Relaxed structures: amorphous SiO2/HfO2 with an oxide layer of 75% Ba and 25% Al

Each slab has the added oxide between SiO2 below and HfO2 above. Learned potentials melted, quenched and relaxed it. DFT then relaxed only its middle, for up to 12 steps.

A slab (Al2Ba6Hf24O105Si24), relaxed in r2SCAN:
161
Lattice="10.5 0 0 0 10.5 0 0 0 29" pbc="T T F"
O 4.816 9.271 5.011
O 5.303 1.534 5.137
O 2.946 6.941 5.234
O 7.318 10.379 5.222
O 1.127 8.597 5.325
O 5.71 4.229 5.438
Si 5.718 0.02 5.585
O 1.994 0.681 5.654
O 5.503 6.865 5.719
Si 4.252 7.87 5.727
O 0.053 6.23 5.801
O 7.854 5.862 5.937
Si 1.434 7.113 5.92
O 9.991 10.393 5.928
Si 5.011 2.874 6.019
O 3.381 3.003 5.985
O 0.699 2.908 6.095
Si 8.499 0.38 6.234
O 8.59 2.023 6.212
Si 6.28 5.552 6.226
Si 1.025 9.971 6.154
Si 2.096 2.129 6.41
Si 9.253 5.872 6.769
Si 9.8 2.844 6.942
O 5.594 0.103 7.208
O 3.852 8.416 7.194
O 9.397 4.352 7.308
O 1.685 7.072 7.539
O 5.571 2.79 7.564
O 1.512 9.627 7.684
O 8.112 10.235 7.677
O 6.005 5.307 7.827
O 2.183 1.842 8.015
O 9.069 6.907 8.033
Si 2.499 8.381 8.075
O 10.091 1.973 8.278
Si 6.66 10.375 8.39
Si 5.738 3.947 8.703
Si 0.991 2.097 9.119
O 6.295 9.018 9.258
O 6.794 1.018 9.54
O 4.331 3.975 9.484
Si 9.336 7.445 9.505
O 2.797 8.319 9.632
O 1 3.621 9.8
O 6.907 3.805 9.803
O 9.522 8.884 9.941
O 1.032 1.046 10.33
O 9.235 6.212 10.529
O 3.752 6.113 10.754
Si 6.255 8.682 10.856
Si 7.464 0.9 11.026
Si 3.99 4.543 10.952
Si 3.362 7.676 10.998
O 9.032 1.138 11.086
O 6.973 7.253 11.18
Si 6.757 3.705 11.413
Si 1.196 3.873 11.409
O 4.724 8.484 11.387
O 2.822 3.655 11.618
O 6.941 9.962 11.641
Si 0.071 1.132 11.678
Si 8.224 6.345 11.82
O 6.847 2.166 11.896
O 5.287 4.25 11.905
O 7.739 4.775 12.107
O 0.977 5.308 12.135
O 2.221 7.689 12.121
O 0.399 2.712 12.2
O 0.281 0.097 12.812
Si 1.794 6.426 13.116
O 8.652 6.907 13.202
O 3.157 5.813 13.733
Ba 5.741 5.819 14.216
O 0.833 6.956 14.278
Ba 9.712 8.986 14.293
Ba 2.748 3.179 14.48
O 3.874 0.805 15.32
O 8.641 2.772 15.409
O 0.991 1.445 15.598
Ba 9.434 5.249 15.576
Ba 6.353 1.518 15.743
O 7.352 7.003 15.71
O 4.904 3.977 15.943
O 1.417 4.412 16.172
Ba 2.438 7.073 16.371
O 8.609 10.456 16.43
Hf 9.785 1.674 16.486
Hf 2.531 0.66 16.623
O 4.93 8.237 17.001
O 1.497 9.433 17.03
Al 6.415 7.285 17.082
O 2.887 2.462 17.733
Hf 4.958 4.01 17.915
O 6.538 2.818 17.969
O 10.187 2.96 17.99
O 0.113 5.76 18.027
O 6.097 5.766 17.985
Hf 1.398 4.091 18.099
O 6.595 0.213 18.254
O 10.23 0.455 18.334
O 3.208 5.278 18.267
O 3.466 0.023 18.364
Hf 8.486 9.777 18.382
O 7.164 8.111 18.53
Hf 5.085 9.432 18.694
Al 1.049 9.424 18.799
O 9.957 8.482 18.991
O 1.92 7.877 19.257
Hf 6.637 1.76 19.739
O 4.747 2.734 19.715
Hf 10.332 6.64 19.722
Hf 3.132 1.534 19.781
Hf 10.107 1.821 19.857
O 1.459 2.737 19.899
Hf 3.229 6.514 19.881
Hf 6.567 6.531 19.852
O 4.872 7.842 19.885
O 8.363 2.714 20.06
O 1.453 0.062 20.199
O 8.391 0.155 20.2
O 8.47 5.894 20.179
O 5.002 0.212 20.343
O 4.999 5.342 20.325
O 1.451 5.465 20.313
O 3.198 1.366 21.93
O 6.694 1.363 21.932
O 10.198 1.361 21.936
O 3.2 6.616 21.938
O 6.696 6.612 21.941
O 10.195 6.612 21.941
O 3.193 4.089 22.133
O 6.694 4.088 22.132
O 10.199 4.085 22.132
O 3.194 9.34 22.136
O 6.697 9.335 22.131
O 10.195 9.336 22.127
Hf 1.446 5.2 22.425
Hf 4.944 5.202 22.426
Hf 8.448 5.202 22.423
Hf 4.947 10.45 22.418
Hf 1.444 10.452 22.417
Hf 8.445 10.451 22.418
Hf 3.195 2.613 23.518
Hf 6.694 2.615 23.516
Hf 10.196 2.615 23.519
Hf 3.195 7.866 23.522
Hf 6.697 7.864 23.523
Hf 10.196 7.868 23.52
O 1.453 1.32 23.891
O 4.947 1.32 23.89
O 8.439 1.323 23.888
O 4.941 3.76 23.946
O 8.447 3.762 23.943
O 1.452 6.572 23.894
O 4.946 6.569 23.9
O 8.447 6.572 23.896
O 1.441 9.013 23.945
O 4.947 9.01 23.944
O 8.447 9.013 23.944
O 1.444 3.76 23.951

A slab (Al2Ba6Hf24O105Si24), relaxed in r2SCAN:
161
Lattice="10.5 0 0 0 10.5 0 0 0 29" pbc="T T F"
O 3.835 1.949 5.07
O 5.42 7.312 5.069
O 7.179 9.641 5.23
O 4.566 9.791 5.152
O 4.214 4.76 5.317
O 2.009 0.063 5.504
O 2.869 7.014 5.608
O 0.617 8.298 5.561
Si 5.799 8.831 5.635
O 9.753 10.49 5.562
Si 3.579 0.453 5.713
O 0.619 5.64 5.696
Si 4.319 6.324 5.812
O 7.817 1.751 5.919
Si 3.627 3.347 5.916
Si 8.202 0.136 6.042
O 2.006 3.444 6.094
Si 0.658 9.84 6.058
O 9.778 3.491 6.204
Si 1.352 7.005 6.156
Si 0.667 4.243 6.526
Si 8.435 2.931 6.904
O 5.976 8.555 7.228
O 3.978 0.544 7.291
O 4.425 3.103 7.312
O 7.401 4.099 7.427
O 4.625 6.351 7.415
O 8.092 10.269 7.637
O 0.725 9.852 7.667
O 1.272 7.04 7.79
O 0.771 4.534 8.125
Si 4.677 1.736 8.15
Si 5.634 7.336 8.241
O 8.822 2.155 8.271
O 6.238 1.427 8.474
Si 7.788 0.97 8.685
O 6.863 6.361 8.691
Si 1.05 8.534 8.684
Si 6.963 4.739 8.882
O 3.784 2.026 9.422
O 5.555 4.145 9.53
O 4.988 8.095 9.523
O 2.397 8.693 9.588
O 10.211 8.702 9.636
Si 1.292 4.525 9.672
O 2.946 4.485 9.875
O 8.167 4.515 9.925
O 8.091 0.139 10.045
Si 4.175 3.461 10.08
O 0.72 3.155 10.301
O 0 0.691 10.517
Si 3.782 8.71 10.501
Si 9.505 9.908 10.521
O 0.799 5.779 10.56
O 4.056 10.325 10.905
Si 10.397 2.139 11.218
Si 8.248 4.206 11.542
O 8.888 2.661 11.59
O 4.339 2.797 11.572
O 3.897 7.8 11.815
Si 4.288 1.122 11.906
O 9.184 9.312 11.977
O 6.892 4.602 12.243
Si 0.478 5.747 12.209
O 9.454 5.062 12.265
Ba 7.198 7.484 12.399
O 5.734 0.87 12.561
O 0.623 1.974 12.662
O 0.212 7.21 12.787
O 3.119 1.123 13.031
O 1.578 4.934 13.021
O 1.277 9.853 12.952
Ba 4.143 5.194 13.058
Al 10.389 8.827 13.211
Si 1.559 0.858 13.41
Si 6.287 0.534 14.07
O 6.725 9.509 14.118
Ba 3.874 8.829 14.228
O 6.199 6.683 14.529
O 7.214 1.759 14.645
Ba 9.545 3.086 14.693
O 9.719 9.088 14.82
O 1.2 1.107 14.962
O 5 0.771 15.107
O 5.12 4.133 15.422
Al 6.262 5.479 15.746
O 1.865 8.953 15.735
Hf 5.774 2.377 16.044
O 7.865 4.708 16.017
O 3.754 7.026 16.096
Hf 0.278 10.155 16.119
Ba 7.632 8.329 16.334
O 9.388 1.216 16.442
Ba 2.978 4.649 17.155
Hf 2.76 8.058 17.358
O 4.378 2.267 17.507
O 6.234 5.944 17.53
O 1.323 6.616 17.625
O 6.899 2.722 17.748
O 6.777 10.353 17.685
O 1.665 2.477 17.85
O 9.486 9.592 17.914
O 1.51 10.084 17.877
O 4.07 9.692 18.032
Hf 8.331 1.1 18.095
Hf 7.989 4.708 18.052
Hf 2.997 0.97 18.319
O 9.397 3.319 18.302
O 9.113 6.218 18.63
O 3.761 7.114 18.932
O 4.386 4.418 19.326
Hf 0.43 6.347 19.328
Hf 5.654 9.94 19.321
Hf 0.45 2.742 19.381
Hf 5.49 2.796 19.407
Hf 5.371 6.257 19.405
Hf 0.265 9.918 19.434
O 9.63 1.104 19.626
O 4.334 1.117 19.79
O 6.909 4.508 19.833
O 1.264 4.578 19.822
O 6.436 8.1 19.785
O 1.637 1.011 19.945
O 6.884 1.098 19.902
O 1.163 8.134 19.898
O 0.324 2.817 21.55
O 5.57 2.833 21.548
O 5.573 6.323 21.549
O 0.321 9.826 21.544
O 5.571 9.821 21.541
O 0.328 6.32 21.551
O 2.848 2.827 21.748
O 8.098 2.827 21.743
O 2.851 6.324 21.744
O 8.103 6.321 21.738
O 2.848 9.826 21.736
O 8.095 9.822 21.747
Hf 1.733 1.075 22.03
Hf 6.986 1.075 22.03
Hf 1.735 4.575 22.036
Hf 6.982 4.576 22.033
Hf 1.736 8.076 22.028
Hf 6.984 8.07 22.029
Hf 4.319 2.827 23.134
Hf 9.569 2.822 23.132
Hf 4.321 6.326 23.134
Hf 9.568 6.321 23.131
Hf 4.319 9.825 23.124
Hf 9.571 9.822 23.129
O 0.362 1.07 23.504
O 5.612 1.077 23.497
O 0.362 4.571 23.506
O 5.613 4.578 23.508
O 0.363 8.077 23.498
O 5.613 8.076 23.501
O 3.172 1.074 23.555
O 8.422 1.076 23.557
O 3.171 4.579 23.565
O 8.421 4.575 23.56
O 3.172 8.079 23.555
O 8.422 8.068 23.557

A slab (Al2Ba6Hf24O105Si24), relaxed in r2SCAN:
161
Lattice="10.5 0 0 0 10.5 0 0 0 29" pbc="T T F"
O 3.696 0.195 5.053
O 1.957 2.213 5.09
O 0.95 10.071 5.139
O 6.264 9.827 5.253
O 7.103 7.134 5.426
O 8.821 9.131 5.436
Si 2.177 0.62 5.513
O 6.562 4.452 5.521
O 9.173 5.46 5.516
O 1.336 4.87 5.607
O 0.394 7.495 5.768
Si 5.102 0.3 5.909
O 3.919 3.954 5.865
Si 7.304 8.705 5.881
Si 10.387 9.056 5.924
O 5.554 1.892 6.029
Si 2.313 3.588 5.957
Si 7.601 5.665 5.963
Si 0.138 5.901 6.117
Si 5.445 3.518 6.323
O 2.238 0.575 7.121
O 4.855 10.169 7.393
O 2.057 3.175 7.504
O 6.982 8.707 7.494
O 10.259 9.547 7.466
O 7.612 5.646 7.585
O 0.058 5.784 7.732
O 5.776 3.847 7.913
Si 1.889 1.726 8.189
O 4.657 7.613 8.299
Si 5.565 8.991 8.259
O 0.335 1.472 8.585
Si 6.919 4.729 8.717
O 2.886 5.603 8.831
Si 10.296 10.442 8.795
Si 1.178 5.419 8.929
O 0.351 4.051 9.436
Si 4.324 6.374 9.351
O 8.852 0.212 9.524
O 8.035 3.932 9.508
O 2.665 1.764 9.61
O 5.796 5.605 9.563
O 5.784 9.619 9.738
O 0.718 9.654 9.851
O 0.913 6.547 10.05
Si 9.471 3.839 10.284
O 4.145 6.966 10.866
Si 8.802 0.822 11.038
O 9.234 2.414 11.058
Si 3.004 2.458 11.06
O 4.503 2.882 11.148
O 9.456 5.159 11.251
Si 6.037 9.939 11.293
O 1.942 3.669 11.431
Si 0.083 6.335 11.398
O 7.269 0.489 11.523
Al 0.321 9.237 11.464
O 9.869 7.743 11.697
O 6.169 8.458 11.998
O 4.836 0.112 12.119
O 9.797 0.052 12.054
Si 5.017 7.236 12.227
O 2.636 1.399 12.347
O 1.071 5.895 12.604
O 1.554 8.992 12.64
Ba 6.071 3.517 12.897
Si 1.592 4.36 12.86
O 5.865 6.096 12.919
Si 3.858 0.758 13.217
O 3.924 7.78 13.311
O 0.311 3.587 13.532
Ba 8.187 7.219 13.546
O 8.271 4.659 13.732
Si 2.626 8.624 13.744
O 2.879 4.34 13.798
O 3.256 10.09 14.2
O 4.496 1.713 14.338
Ba 0.648 0.86 14.442
Si 9.387 3.724 14.377
O 9.016 2.15 14.611
O 2.079 8.106 15.154
O 6.705 2.631 15.549
Al 2.773 4.133 15.517
O 8.61 10.181 15.584
O 9.682 7.622 15.683
O 9.581 4.342 15.863
O 1.675 2.833 16.014
O 4.361 3.954 16.22
O 1.774 5.391 16.225
Hf 8.062 1.409 16.343
Hf 4.943 2.07 16.337
Ba 6.966 5.057 16.477
Hf 0.97 7.223 16.628
Ba 4.618 8.58 16.575
O 6.107 0.346 16.921
Hf 8.877 8.86 17.04
Hf 0.492 3.942 17.236
O 9.829 2.042 17.344
O 7.314 7.669 17.429
O 3.583 1.476 17.816
O 10.33 5.926 17.811
O 5.064 6.317 17.822
O 0.204 8.823 17.796
O 2.621 7.445 17.93
O 6.415 2.508 18.123
O 8.38 0.167 18.338
O 2.159 4.109 18.631
Hf 3.43 5.83 18.894
Hf 6.398 0.478 19.018
O 7.228 5.057 19.078
O 5.755 9.124 19.093
O 9.961 3.741 19.227
Hf 6.411 7.167 19.235
Hf 9.733 1.765 19.312
Hf 3.085 2.481 19.398
O 4.464 4.061 19.618
Hf 9.829 5.76 19.696
Ba 1.908 9.179 19.703
Hf 6.348 3.531 19.884
O 1.198 1.533 19.956
O 8.294 7.049 20.135
O 4.885 1.569 20.153
O 7.882 1.883 20.174
O 1.057 6.636 20.166
O 4.581 6.831 20.199
O 2.879 0.109 21.793
O 6.383 0.109 21.793
O 9.882 0.109 21.794
O 2.886 5.36 21.793
O 6.388 5.359 21.79
O 9.883 5.358 21.792
O 2.887 2.637 21.993
O 6.389 2.638 21.99
O 9.886 2.637 21.991
O 2.886 7.888 21.988
O 6.385 7.887 21.985
O 9.886 7.887 21.988
Hf 1.135 1.525 22.279
Hf 4.638 1.527 22.278
Hf 8.136 1.525 22.279
Hf 1.136 6.776 22.275
Hf 4.635 6.776 22.273
Hf 8.136 6.775 22.272
Hf 2.887 4.111 23.38
Hf 6.389 4.114 23.378
Hf 9.886 4.111 23.38
Hf 2.885 9.363 23.378
Hf 6.384 9.36 23.377
Hf 9.884 9.361 23.378
O 4.633 0.158 23.75
O 1.137 5.406 23.748
O 4.638 5.407 23.747
O 1.133 0.157 23.752
O 8.134 0.158 23.754
O 1.135 2.965 23.807
O 4.64 2.967 23.804
O 8.137 2.968 23.804
O 8.136 5.41 23.751
O 1.135 8.216 23.8
O 4.636 8.216 23.801
O 8.133 8.217 23.797

A slab (Al2Ba6Hf24O105Si24), relaxed in r2SCAN:
161
Lattice="10.5 0 0 0 10.5 0 0 0 29" pbc="T T F"
O 8.274 3.358 5.018
O 6.327 1.685 5.099
O 5.627 4.313 5.333
O 10.084 5.055 5.427
O 4.597 10.316 5.459
O 1.891 0.118 5.558
Si 6.782 3.162 5.59
O 0.167 2.249 5.732
Si 9.652 3.538 5.874
O 1.067 7.062 5.88
O 9.02 7.674 5.899
O 9.786 10.264 5.859
Si 5.993 0.391 6.027
O 7.184 9.766 5.962
O 3.271 8.268 6.099
O 3.303 5.57 6.174
Si 10.114 6.482 6.237
Si 3.222 9.884 6.179
Si 0.534 0.724 6.262
Si 8.67 9.215 6.39
Si 4.653 4.762 6.599
Si 2.508 6.942 6.591
O 6.888 3.154 7.218
O 4.352 3.371 7.436
O 9.363 3.619 7.457
O 5.704 0.952 7.551
O 5.41 5.811 7.565
O 3.261 10.345 7.731
O 9.987 6.098 7.829
O 0.81 0.624 7.891
Si 5.638 2.513 8.024
O 8.748 9.251 8.011
O 2.224 7.022 8.184
Si 9.175 4.836 8.496
O 6.569 7.898 8.509
Si 2.168 0.381 8.781
O 7.698 5.417 8.76
Si 6.348 6.304 8.765
Si 7.818 8.684 9.27
O 2.512 1.783 9.558
O 5.851 2.489 9.557
O 9.808 4.224 9.841
Si 2.045 6.946 9.779
O 1.894 9.863 9.941
O 1.716 5.39 10.024
O 7.124 9.923 10.092
O 5.769 5.896 10.229
O 8.588 7.7 10.336
O 0.811 7.777 10.449
O 3.394 7.354 10.565
Ba 9.268 1.758 10.921
Si 0.528 4.73 10.853
Si 2.507 2.29 11.149
Si 5.518 2.55 11.123
Si 1.119 9.219 11.208
O 3.995 3.025 11.314
O 1.151 3.311 11.321
O 6.698 3.621 11.515
Si 6.266 10.027 11.531
Si 6.345 5.223 11.601
O 4.907 9.159 11.579
O 5.926 1.112 11.712
O 10.305 9.981 11.695
O 10.179 5.753 11.769
Si 8.994 6.922 11.783
Si 3.654 8.185 11.95
O 7.629 6.055 12.096
O 2.312 1.239 12.276
O 2.258 8.921 12.327
O 7.283 9.549 12.641
O 5.237 5.192 12.72
O 9.262 7.857 13.042
O 4.008 7.237 13.203
O 9.517 1.486 13.365
O 2.636 4.818 13.52
Hf 9.112 9.958 13.526
Si 3.957 5.631 13.659
Ba 6.488 7.618 14.473
Ba 2.492 2.411 14.579
O 7.666 0.534 14.812
Al 8.653 2.027 14.84
O 7.813 3.559 14.833
O 4.923 9.641 15.01
O 4.764 5.36 15.109
O 5.06 2.237 15.243
O 10.02 9.537 15.181
O 2.866 7.295 15.733
Hf 6.128 3.718 15.819
O 1.9 0.185 15.915
Hf 5.978 0.448 16.05
Al 0.165 0.234 16.31
O 9.748 1.85 16.286
Ba 0.005 7.112 16.28
Hf 3.339 9.277 16.302
O 7.848 7.042 16.384
Hf 3.854 6.065 16.948
O 6.97 2.303 17.127
O 5.145 7.623 17.232
O 2.418 4.602 17.343
O 7.042 9.762 17.32
O 4.364 0.206 17.378
O 5.484 4.691 17.503
O 2.22 8.57 17.845
O 0.015 10.271 17.941
Hf 7.048 7.837 17.971
Hf 8.672 2.629 18.134
O 9.312 4.554 18.193
O 9.252 7.648 18.579
O 3.65 6.133 19.109
Ba 2.179 0.668 19.247
O 8.666 1.085 19.267
Hf 2.184 4.501 19.332
Ba 5.987 0.66 19.444
O 7.173 6.205 19.396
Hf 9.355 9.643 19.434
Hf 5.78 4.738 19.497
O 0.876 6.111 19.539
Hf 9.292 5.898 19.578
Hf 2.377 7.724 19.558
O 7.26 3.434 19.757
O 0.794 3.22 19.897
O 4.03 3.554 19.931
O 7.499 8.955 19.922
O 0.65 8.879 20.086
O 3.873 8.869 20.06
O 2.287 4.853 21.626
O 5.789 4.857 21.628
O 9.28 4.858 21.628
O 2.287 10.102 21.621
O 5.788 10.106 21.623
O 9.279 10.106 21.623
O 2.29 2.327 21.817
O 5.792 2.329 21.823
O 9.29 2.33 21.82
O 2.29 7.576 21.819
O 5.79 7.578 21.823
O 9.289 7.579 21.821
Hf 0.54 3.442 22.109
Hf 4.04 3.442 22.108
Hf 7.54 3.447 22.111
Hf 0.54 8.69 22.105
Hf 4.042 8.691 22.106
Hf 7.539 8.696 22.109
Hf 2.29 0.855 23.204
Hf 5.791 0.856 23.208
Hf 9.289 0.857 23.207
Hf 2.29 6.105 23.209
Hf 5.791 6.106 23.212
Hf 9.288 6.107 23.212
O 0.541 2.002 23.634
O 4.04 2.001 23.634
O 7.541 2.004 23.635
O 0.539 4.811 23.58
O 4.04 4.811 23.582
O 7.538 4.813 23.59
O 0.541 7.253 23.634
O 4.039 7.253 23.636
O 7.541 7.255 23.637
O 0.537 10.061 23.574
O 4.039 10.06 23.577
O 7.538 10.062 23.584

A slab (Al2Ba6Hf24O105Si24), relaxed in r2SCAN:
161
Lattice="10.5 0 0 0 10.5 0 0 0 30" pbc="T T F"
O 10.432 10.447 5.314
O 2.629 0.649 5.415
O 0.204 5.222 5.412
O 7.85 9.579 5.437
O 2.8 4.302 5.531
O 0.784 2.546 5.592
O 5.471 4.987 5.643
O 8.093 5.905 5.603
O 6.049 7.687 5.796
O 9.876 7.841 5.765
O 5.212 10.276 5.811
Si 1.084 0.961 5.895
Si 1.238 4.073 5.993
Si 9.383 9.387 6.007
O 4.524 2.376 6.127
Si 6.55 6.152 6.11
Si 9.622 6.257 6.112
Si 4.257 4.004 6.226
Si 6.425 9.243 6.195
Si 4.026 0.804 6.283
O 1.032 0.646 7.483
O 1.184 4.244 7.605
O 9.28 9.691 7.612
O 6.723 6.075 7.704
O 9.85 6.064 7.731
O 3.598 0.367 7.816
O 4.113 4.438 7.784
O 6.734 9.429 7.797
Si 2.177 0.593 8.605
Si 0.467 5.274 8.625
Si 8.024 10.09 8.56
O 7.815 1.216 8.651
O 5.628 2.714 8.93
O 1.553 6.487 9.036
Si 4.806 4.073 9.188
Si 6.496 6.623 9.232
O 1.903 9.493 9.227
Si 6.582 1.643 9.704
O 2.186 1.741 9.696
O 10.145 4.473 9.728
O 5.675 5.311 9.841
O 5.67 7.935 9.789
Si 1.407 8.001 9.768
O 7.948 6.734 9.918
O 10.313 8.035 9.905
O 8.209 9.389 10.001
O 5.832 0.249 10.073
O 3.737 3.81 10.359
Si 8.856 7.949 10.53
Si 5.594 9.287 10.817
Si 2.618 2.751 10.881
O 6.976 2.447 11.08
O 2.08 7.718 11.228
O 1.406 3.689 11.338
Si 10.296 4.044 11.29
O 4.059 9.375 11.325
O 9.492 2.663 11.586
O 8.885 7.855 12.109
O 6.5 9.115 12.117
O 3.197 1.961 12.15
Si 8.083 2.384 12.306
O 9.925 5.155 12.319
Si 3.127 8.45 12.27
Ba 5.633 5.478 12.569
O 8.055 0.903 12.912
O 3.888 7.292 13.093
Hf 8.261 9.425 13.207
O 2.233 9.4 13.251
Ba 1.558 5.67 13.423
O 7.613 3.404 13.538
Si 3.059 2.637 13.655
O 3.907 4.008 13.661
O 1.498 2.878 13.98
O 10.12 9.467 14.091
Si 1.164 9.153 14.48
Ba 6.074 1.133 14.732
O 3.582 1.525 14.712
O 7.367 9.383 14.887
O 1.371 7.659 15.042
Al 0.571 2.84 15.44
Hf 8.502 3.91 15.418
O 10.418 4.492 15.419
O 9.474 2.115 15.601
O 1.503 10.213 15.678
Al 2.703 0.876 16.105
Ba 4.032 7.669 16.272
O 8.033 5.602 16.387
Ba 9.137 10.161 16.639
O 1.733 2.284 16.669
O 4.099 0.1 16.845
O 7.345 3.274 17.003
Ba 0.096 6.481 17.082
O 6.681 0.707 17.204
Si 5.38 10.451 17.845
O 2.201 7.654 17.951
O 5.673 8.895 17.997
O 5.68 6.369 18.108
Hf 7.242 5.215 18.259
O 0.261 4.247 18.422
O 3.09 4.315 18.401
Hf 1.728 2.967 18.648
Hf 7.153 2.176 18.657
O 1.824 0.824 18.87
O 8.889 1.153 18.923
O 8.869 6.292 19.031
O 5.826 3.716 19.106
O 5.164 0.889 19.18
O 8.24 3.718 19.521
O 9.7 9.073 19.459
Hf 5.466 7.698 19.731
Hf 2.269 7.683 19.835
Hf 10.462 0.43 19.91
O 3.904 9.095 19.942
Hf 4.236 4.375 20.01
O 3.828 6.401 20.094
Hf 3.338 0.503 20.233
Hf 9.86 4.606 20.223
O 0.551 2.503 20.386
O 3.217 2.572 20.375
O 1.017 6.138 20.402
O 6.758 6.314 20.538
Hf 8.648 7.671 20.549
O 6.991 8.996 20.482
O 1.542 9.589 20.536
O 9.092 5.999 21.661
O 5.08 7.846 21.94
O 10.316 0.569 22.022
O 5.031 4.482 21.996
O 0.046 4.111 22.146
O 10.266 8.082 22.051
O 5.182 0.79 22.208
O 2.447 4.293 22.21
O 2.37 7.755 22.151
O 2.387 0.637 22.296
Hf 1.547 2.501 22.437
Hf 6.374 9.45 22.443
O 7.642 3.994 22.5
Hf 1.34 5.956 22.456
Hf 1.259 9.452 22.52
Hf 6.583 5.82 22.627
O 7.618 7.846 22.671
O 7.693 0.362 23.096
Hf 6.494 2.299 23.586
Hf 3.857 7.728 23.565
Hf 9.221 4.18 23.684
Hf 3.977 4.429 23.719
Hf 9.279 7.521 23.721
Hf 3.909 0.542 23.817
Hf 9.454 0.842 23.817
O 3.133 2.506 23.888
O 0.218 2.505 23.963
O 0.027 5.932 24.025
O 5.206 6.258 24.001
O 5.152 9.265 24.013
O 8.087 5.872 24.144
O 2.714 6.046 24.054
O 2.603 9.389 24.126
O 10.126 9.416 24.169
O 8.305 2.452 24.525
O 5.665 3.785 24.505
O 5.435 1.232 24.825

A slab (Al2Ba6Hf24O105Si24), relaxed in r2SCAN:
161
Lattice="10.5 0 0 0 10.5 0 0 0 29" pbc="T T F"
O 8.019 7.15 5.009
O 6.321 9.27 5.114
O 5.318 6.712 5.26
O 4.869 4.063 5.401
O 8.17 0.663 5.464
O 5.598 1.404 5.636
Si 6.573 7.713 5.587
O 0.346 6.641 5.656
O 3.066 2.214 5.814
Si 6.651 0.181 5.901
O 2.818 5.676 5.907
Si 4.449 5.534 6.001
Si 9.285 6.987 6.047
O 0.367 1.914 6.052
Si 4.62 2.615 6.134
O 8.524 3.012 6.233
Si 9.27 1.555 6.329
O 1.88 10.378 6.379
Si 1.857 1.486 6.611
Si 1.638 6.504 6.658
O 9.398 8.479 6.7
O 8.886 5.684 6.93
O 2.342 7.92 6.978
O 6.735 7.722 7.207
Si 8.494 4.187 7.346
O 6.513 10.289 7.499
O 4.791 5.529 7.597
Si 1.972 9.331 7.613
O 9.37 0.597 7.652
O 4.869 2.918 7.735
O 7.057 4.287 8.046
Si 9.541 9.507 7.956
O 1.124 5.967 8.124
O 2.27 1.735 8.199
Si 6.81 8.898 8.316
O 9.59 3.572 8.374
Si 5.484 4.293 8.391
O 0.569 9.319 8.449
O 3.149 9.835 8.604
O 8.35 8.99 8.952
Si 2.908 0.806 9.366
O 5.83 8.629 9.564
Si 1.344 5.575 9.708
Si 9.505 3.654 9.983
O 5.429 4.453 9.969
O 4.146 1.482 10.123
O 10.345 5.053 10.207
O 2.298 4.403 10.306
O 1.716 0.69 10.438
O 1.762 6.931 10.515
O 10.071 2.289 10.601
O 8.038 3.973 10.562
Si 5.733 9.132 11.144
O 6.033 0.205 11.18
Si 6.483 4.089 11.161
Ba 8.685 6.864 11.225
Si 0.779 1.551 11.404
Si 4.986 1.401 11.561
O 6.032 2.674 11.751
O 6.877 8.364 11.923
Si 2.278 4.201 11.998
O 4.378 8.812 11.97
O 6.621 5.316 12.149
O 1.471 2.765 12.24
Si 1.613 6.998 12.169
O 0.386 8.082 12.247
O 0.307 0.424 12.444
O 1.228 5.436 12.52
O 3.626 4.263 12.762
O 4.146 1.241 12.875
Si 10.469 9.436 13.118
O 8.887 9.482 13.114
O 2.73 7.435 13.21
Si 4.157 8.197 13.506
Al 7.468 8.593 13.578
Al 6.609 5.97 13.808
O 8.061 6.967 13.833
O 5.26 7.099 13.925
O 0.634 9.43 14.541
Ba 1.979 1.04 14.616
Ba 5.06 3.112 14.625
O 3.964 9.235 14.74
O 6.73 9.559 14.772
O 6.871 4.685 14.89
Ba 8.982 0.015 15.744
Ba 9.229 4.557 15.686
O 3.849 1.247 16.142
Hf 5.381 10.292 16.054
O 6.673 1.403 16.21
O 10.495 2.231 16.155
Ba 3.281 7.28 16.979
O 5.606 8.711 17.348
O 1.079 5.844 17.687
O 1.227 8.579 17.731
O 8.516 3.315 17.799
O 5.463 6.002 17.799
O 8.602 6.046 17.845
O 8.652 8.604 17.78
O 1.614 0.688 17.878
O 5.218 0.573 18.073
O 8.717 0.844 18.075
Hf 3.418 1.744 18.072
Hf 0 2.066 18.147
Hf 6.901 2.019 18.234
O 4.911 3.173 18.168
Hf 6.95 7.328 18.189
O 2.036 3.206 18.29
Hf 10.284 7.364 18.314
O 3.412 8.733 19.306
Hf 8.593 4.62 19.403
Hf 1.497 4.809 19.359
Hf 5.248 4.792 19.361
Hf 1.603 9.782 19.369
Hf 5.106 9.718 19.515
Hf 8.655 9.911 19.492
O 10.343 3.548 19.551
O 6.891 3.52 19.684
O 6.87 8.675 19.687
O 3.372 5.564 19.77
O 10.329 8.701 19.834
O 10.441 0.728 19.883
O 3.398 0.77 19.887
O 6.936 0.751 19.905
O 6.928 6.053 19.888
O 10.328 6.052 19.929
O 1.636 4.826 21.562
O 5.132 4.827 21.564
O 8.641 4.83 21.564
O 1.632 10.077 21.557
O 5.141 10.078 21.558
O 8.636 10.079 21.557
O 1.64 2.105 21.745
O 5.135 2.106 21.75
O 8.637 2.105 21.75
O 1.637 7.351 21.755
O 5.136 7.354 21.752
O 8.635 7.354 21.753
Hf 3.386 0.988 22.036
Hf 6.886 0.988 22.038
Hf 10.388 0.986 22.037
Hf 3.386 6.235 22.047
Hf 6.885 6.238 22.044
Hf 10.386 6.235 22.047
Hf 1.639 3.57 23.143
Hf 5.135 3.571 23.145
Hf 8.639 3.571 23.143
Hf 1.636 8.821 23.141
Hf 5.137 8.822 23.141
Hf 8.636 8.825 23.142
O 3.382 4.861 23.521
O 6.887 4.864 23.515
O 10.391 4.863 23.521
O 3.384 10.112 23.504
O 6.888 10.117 23.513
O 10.385 10.115 23.512
O 3.386 2.418 23.57
O 6.886 2.424 23.566
O 10.39 2.421 23.564
O 3.389 7.671 23.573
O 6.885 7.674 23.57
O 10.384 7.674 23.57
